Relaxed crystal structures

AlTi2N3 (P63/mmc), relaxed in r2SCAN:
{"group": "P6_3/mmc", "cell": {"a": 2.936, "c": 14.829}, "sites": [["Al", "2a", 0, 0, 0], ["Ti", "4f", "1/3", "2/3", 0.1639], ["N", "2b", 0, 0, 0.25], ["N", "4f", "1/3", "2/3", 0.5761]]}

AlTi2N3 (I4/mmm), relaxed in r2SCAN:
{"group": "I4/mmm", "cell": {"a": 2.934, "c": 12.734}, "sites": [["Al", "2a", 0, 0, 0], ["Ti", "4e", 0, 0, 0.3294], ["N", "2b", 0, 0, 0.5], ["N", "4e", 0, 0, 0.1595]]}

AlTi2N3 (R3m), relaxed in r2SCAN:
{"group": "R3m", "cell": {"a": 3.022, "c": 45.002}, "sites": [["N", "3a", 0, 0, 0], ["Ti", "3a", 0, 0, 0.369], ["N", "3a", 0, 0, 0.7268], ["Ti", "3a", 0, 0, 0.0865], ["N", "3a", 0, 0, 0.4475], ["Ti", "3a", 0, 0, 0.8081], ["N", "3a", 0, 0, 0.1682], ["Ti", "3a", 0, 0, 0.5294], ["N", "3a", 0, 0, 0.886], ["Al", "3a", 0, 0, 0.9265], ["N", "3a", 0, 0, 0.609], ["Al", "3a", 0, 0, 0.6497]]}

AlTi2N3 (P-3m1), relaxed in r2SCAN:
{"group": "P-3m1", "cell": {"a": 3.008, "c": 15.315}, "sites": [["N", "1a", 0, 0, 0], ["Al", "2d", "1/3", "2/3", 0.0735], ["N", "2d", "1/3", "2/3", 0.1892], ["Ti", "2c", 0, 0, 0.261], ["N", "2d", "2/3", "1/3", 0.3412], ["Ti", "2d", "1/3", "2/3", 0.4197], ["N", "1b", 0, 0, 0.5]]}

AlTi2N3 (P63mc), relaxed in r2SCAN:
{"group": "P6_3mc", "cell": {"a": 3.021, "c": 29.995}, "sites": [["N", "2b", "2/3", "1/3", 0], ["Ti", "2a", 0, 0, 0.0534], ["N", "2b", "1/3", "2/3", 0.0902], ["Ti", "2b", "2/3", "1/3", 0.1298], ["N", "2a", 0, 0, 0.1713], ["Ti", "2b", "1/3", "2/3", 0.2124], ["N", "2b", "2/3", "1/3", 0.2524], ["Ti", "2a", 0, 0, 0.2943], ["N", "2b", "1/3", "2/3", 0.3291], ["Al", "2b", "1/3", "2/3", 0.3899], ["N", "2b", "2/3", "1/3", 0.4135], ["Al", "2b", "2/3", "1/3", 0.4745]]}

AlTi2N3 (R3m), relaxed in r2SCAN:
{"group": "R3m", "cell": {"a": 3.011, "c": 45.635}, "sites": [["N", "3a", 0, 0, 0], ["Ti", "3a", 0, 0, 0.3713], ["N", "3a", 0, 0, 0.7286], ["Ti", "3a", 0, 0, 0.0883], ["N", "3a", 0, 0, 0.4489], ["Ti", "3a", 0, 0, 0.8092], ["N", "3a", 0, 0, 0.169], ["Ti", "3a", 0, 0, 0.5299], ["N", "3a", 0, 0, 0.8862], ["Al", "3a", 0, 0, 0.9261], ["N", "3a", 0, 0, 0.275], ["Al", "3a", 0, 0, 0.3152]]}

AlTi2N3 (P3m1), relaxed in r2SCAN:
{"group": "P3m1", "cell": {"a": 3.028, "c": 96.153}, "sites": [["N", "1a", 0, 0, 0], ["Ti", "1b", "1/3", "2/3", 0.0175], ["N", "1c", "2/3", "1/3", 0.0288], ["Ti", "1a", 0, 0, 0.0412], ["N", "1b", "1/3", "2/3", 0.0542], ["Ti", "1c", "2/3", "1/3", 0.067], ["N", "1a", 0, 0, 0.0794], ["Ti", "1b", "1/3", "2/3", 0.0919], ["N", "1c", "2/3", "1/3", 0.1046], ["Ti", "1a", 0, 0, 0.1173], ["N", "1b", "1/3", "2/3", 0.1298], ["Ti", "1c", "2/3", "1/3", 0.1424], ["N", "1a", 0, 0, 0.155], ["Ti", "1b", "1/3", "2/3", 0.1676], ["N", "1c", "2/3", "1/3", 0.1802], ["Ti", "1a", 0, 0, 0.1928], ["N", "1b", "1/3", "2/3", 0.2054], ["Ti", "1c", "2/3", "1/3", 0.2181], ["N", "1a", 0, 0, 0.2306], ["Ti", "1b", "1/3", "2/3", 0.2432], ["N", "1c", "2/3", "1/3", 0.2558], ["Ti", "1a", 0, 0, 0.2685], ["N", "1b", "1/3", "2/3", 0.2811], ["Ti", "1c", "2/3", "1/3", 0.2936], ["N", "1a", 0, 0, 0.3063], ["Ti", "1b", "1/3", "2/3", 0.3189], ["N", "1c", "2/3", "1/3", 0.3315], ["Ti", "1a", 0, 0, 0.3441], ["N", "1b", "1/3", "2/3", 0.3567], ["Ti", "1c", "2/3", "1/3", 0.3693], ["N", "1a", 0, 0, 0.3819], ["Ti", "1b", "1/3", "2/3", 0.3945], ["N", "1c", "2/3", "1/3", 0.4071], ["Ti", "1a", 0, 0, 0.4197], ["N", "1b", "1/3", "2/3", 0.4323], ["Ti", "1c", "2/3", "1/3", 0.4449], ["N", "1a", 0, 0, 0.4575], ["Ti", "1b", "1/3", "2/3", 0.4702], ["N", "1c", "2/3", "1/3", 0.4828], ["Ti", "1a", 0, 0, 0.4953], ["N", "1b", "1/3", "2/3", 0.508], ["Ti", "1c", "2/3", "1/3", 0.5206], ["N", "1a", 0, 0, 0.5332], ["Ti", "1b", "1/3", "2/3", 0.5458], ["N", "1c", "2/3", "1/3", 0.5584], ["Ti", "1a", 0, 0, 0.571], ["N", "1b", "1/3", "2/3", 0.5836], ["Ti", "1c", "2/3", "1/3", 0.5962], ["N", "1a", 0, 0, 0.6087], ["Ti", "1b", "1/3", "2/3", 0.6213], ["N", "1c", "2/3", "1/3", 0.634], ["Ti", "1a", 0, 0, 0.6473], ["N", "1b", "1/3", "2/3", 0.6577], ["Al", "1b", "1/3", "2/3", 0.6772], ["N", "1c", "2/3", "1/3", 0.6839], ["Al", "1c", "2/3", "1/3", 0.7034], ["N", "1b", "1/3", "2/3", 0.7103], ["Al", "1b", "1/3", "2/3", 0.7298], ["N", "1a", 0, 0, 0.7367], ["Al", "1a", 0, 0, 0.7563], ["N", "1c", "2/3", "1/3", 0.763], ["Al", "1c", "2/3", "1/3", 0.7826], ["N", "1a", 0, 0, 0.7893], ["Al", "1a", 0, 0, 0.8088], ["N", "1c", "2/3", "1/3", 0.8156], ["Al", "1c", "2/3", "1/3", 0.8351], ["N", "1a", 0, 0, 0.8419], ["Al", "1a", 0, 0, 0.8614], ["N", "1c", "2/3", "1/3", 0.8682], ["Al", "1c", "2/3", "1/3", 0.8877], ["N", "1a", 0, 0, 0.8945], ["Al", "1a", 0, 0, 0.914], ["N", "1c", "2/3", "1/3", 0.9207], ["Al", "1c", "2/3", "1/3", 0.9403], ["N", "1a", 0, 0, 0.947], ["Al", "1a", 0, 0, 0.9666], ["N", "1c", "2/3", "1/3", 0.9733], ["Al", "1c", "2/3", "1/3", 0.9928]]}

AlTi2N3 (P4/mmm), relaxed in r2SCAN:
{"group": "P4/mmm", "cell": {"a": 4.174, "c": 12.641}, "sites": [["Al", "1a", 0, 0, 0], ["Al", "1c", 0.5, 0.5, 0], ["Al", "2g", 0, 0, 0.334], ["Ti", "4i", 0, 0.5, 0.1698], ["Ti", "2h", 0.5, 0.5, 0.3285], ["Ti", "2e", 0, 0.5, 0.5], ["N", "2f", 0, 0.5, 0], ["N", "2g", 0, 0, 0.1694], ["N", "2h", 0.5, 0.5, 0.1573], ["N", "4i", 0, 0.5, 0.3347], ["N", "1b", 0, 0, 0.5], ["N", "1d", 0.5, 0.5, 0.5]]}

AlTi2N3 (Immm), relaxed in r2SCAN:
{"group": "Immm", "cell": {"a": 2.928, "b": 8.933, "c": 4.188}, "sites": [["Al", "2a", 0, 0, 0], ["Ti", "4g", 0, 0.3335, 0], ["N", "2c", 0.5, 0.5, 0], ["N", "4h", 0, 0.3455, 0.5]]}

AlTi2N3 (P-3m1), relaxed in r2SCAN:
{"group": "P-3m1", "cell": {"a": 2.947, "c": 7.276}, "sites": [["Al", "1a", 0, 0, 0], ["N", "2d", "1/3", "2/3", 0.1553], ["Ti", "2d", "2/3", "1/3", 0.3385], ["N", "1b", 0, 0, 0.5]]}

AlTi2N3 (Cmcm), relaxed in r2SCAN:
{"group": "Cmcm", "cell": {"a": 3.045, "b": 18.092, "c": 4.194}, "sites": [["Al", "4c", 0, 0.0523, 0.25], ["Ti", "4c", 0, 0.3715, 0.25], ["Ti", "4c", 0, 0.2138, 0.25], ["N", "4c", 0, 0.95, 0.25], ["N", "4c", 0, 0.6188, 0.25], ["N", "4c", 0, 0.7922, 0.25]]}

AlTi2N3 (P-3m1), no spin, relaxed in r2SCAN:
{"group": "P-3m1", "cell": {"a": 2.946, "c": 94.382}, "sites": [["Al", "1a", 0, 0, 0], ["N", "2d", "1/3", "2/3", 0.0123], ["Al", "2d", "2/3", "1/3", 0.0246], ["N", "2c", 0, 0, 0.0369], ["Al", "2d", "1/3", "2/3", 0.0492], ["N", "2d", "2/3", "1/3", 0.0615], ["Al", "2c", 0, 0, 0.0738], ["N", "2d", "1/3", "2/3", 0.0861], ["Al", "2d", "2/3", "1/3", 0.0984], ["N", "2c", 0, 0, 0.1107], ["Al", "2d", "1/3", "2/3", 0.123], ["N", "2d", "2/3", "1/3", 0.1353], ["Al", "2c", 0, 0, 0.1477], ["N", "2d", "1/3", "2/3", 0.1596], ["Ti", "2d", "2/3", "1/3", 0.1737], ["N", "2c", 0, 0, 0.1861], ["Ti", "2d", "1/3", "2/3", 0.199], ["N", "2d", "2/3", "1/3", 0.2124], ["Ti", "2c", 0, 0, 0.2255], ["N", "2d", "1/3", "2/3", 0.2385], ["Ti", "2d", "2/3", "1/3", 0.2515], ["N", "2c", 0, 0, 0.2646], ["Ti", "2d", "1/3", "2/3", 0.2778], ["N", "2d", "2/3", "1/3", 0.2908], ["Ti", "2c", 0, 0, 0.3038], ["N", "2d", "1/3", "2/3", 0.3169], ["Ti", "2d", "2/3", "1/3", 0.33], ["N", "2c", 0, 0, 0.3431], ["Ti", "2d", "1/3", "2/3", 0.3562], ["N", "2d", "2/3", "1/3", 0.3692], ["Ti", "2c", 0, 0, 0.3823], ["N", "2d", "1/3", "2/3", 0.3954], ["Ti", "2d", "2/3", "1/3", 0.4085], ["N", "2c", 0, 0, 0.4215], ["Ti", "2d", "1/3", "2/3", 0.4346], ["N", "2d", "2/3", "1/3", 0.4477], ["Ti", "2c", 0, 0, 0.4608], ["N", "2d", "1/3", "2/3", 0.4738], ["Ti", "2d", "2/3", "1/3", 0.4869], ["N", "1b", 0, 0, 0.5]]}

AlTi2N3 (P3m1), relaxed in r2SCAN:
{"group": "P3m1", "cell": {"a": 3.01, "c": 15.072}, "sites": [["N", "1a", 0, 0, 0], ["Ti", "1c", "2/3", "1/3", 0.1056], ["N", "1a", 0, 0, 0.1853], ["Ti", "1b", "1/3", "2/3", 0.2667], ["N", "1c", "2/3", "1/3", 0.3455], ["Ti", "1a", 0, 0, 0.4279], ["N", "1b", "1/3", "2/3", 0.5086], ["Ti", "1c", "2/3", "1/3", 0.5915], ["N", "1a", 0, 0, 0.6607], ["Al", "1a", 0, 0, 0.7821], ["N", "1b", "1/3", "2/3", 0.8286], ["Al", "1b", "1/3", "2/3", 0.9505]]}

AlTi2N3 (R3m), relaxed in r2SCAN:
{"group": "R3m", "cell": {"a": 3.02, "c": 89.508}, "sites": [["Al", "3a", 0, 0, 0], ["Al", "3a", 0, 0, 0.0566], ["Al", "3a", 0, 0, 0.3616], ["Al", "3a", 0, 0, 0.4182], ["Ti", "3a", 0, 0, 0.1651], ["Ti", "3a", 0, 0, 0.2465], ["Ti", "3a", 0, 0, 0.4713], ["Ti", "3a", 0, 0, 0.5526], ["Ti", "3a", 0, 0, 0.6346], ["Ti", "3a", 0, 0, 0.7775], ["Ti", "3a", 0, 0, 0.8588], ["Ti", "3a", 0, 0, 0.9401], ["N", "3a", 0, 0, 0.0358], ["N", "3a", 0, 0, 0.0928], ["N", "3a", 0, 0, 0.1242], ["N", "3a", 0, 0, 0.2057], ["N", "3a", 0, 0, 0.2871], ["N", "3a", 0, 0, 0.3408], ["N", "3a", 0, 0, 0.3975], ["N", "3a", 0, 0, 0.512], ["N", "3a", 0, 0, 0.5932], ["N", "3a", 0, 0, 0.8179], ["N", "3a", 0, 0, 0.8995], ["N", "3a", 0, 0, 0.9793]]}
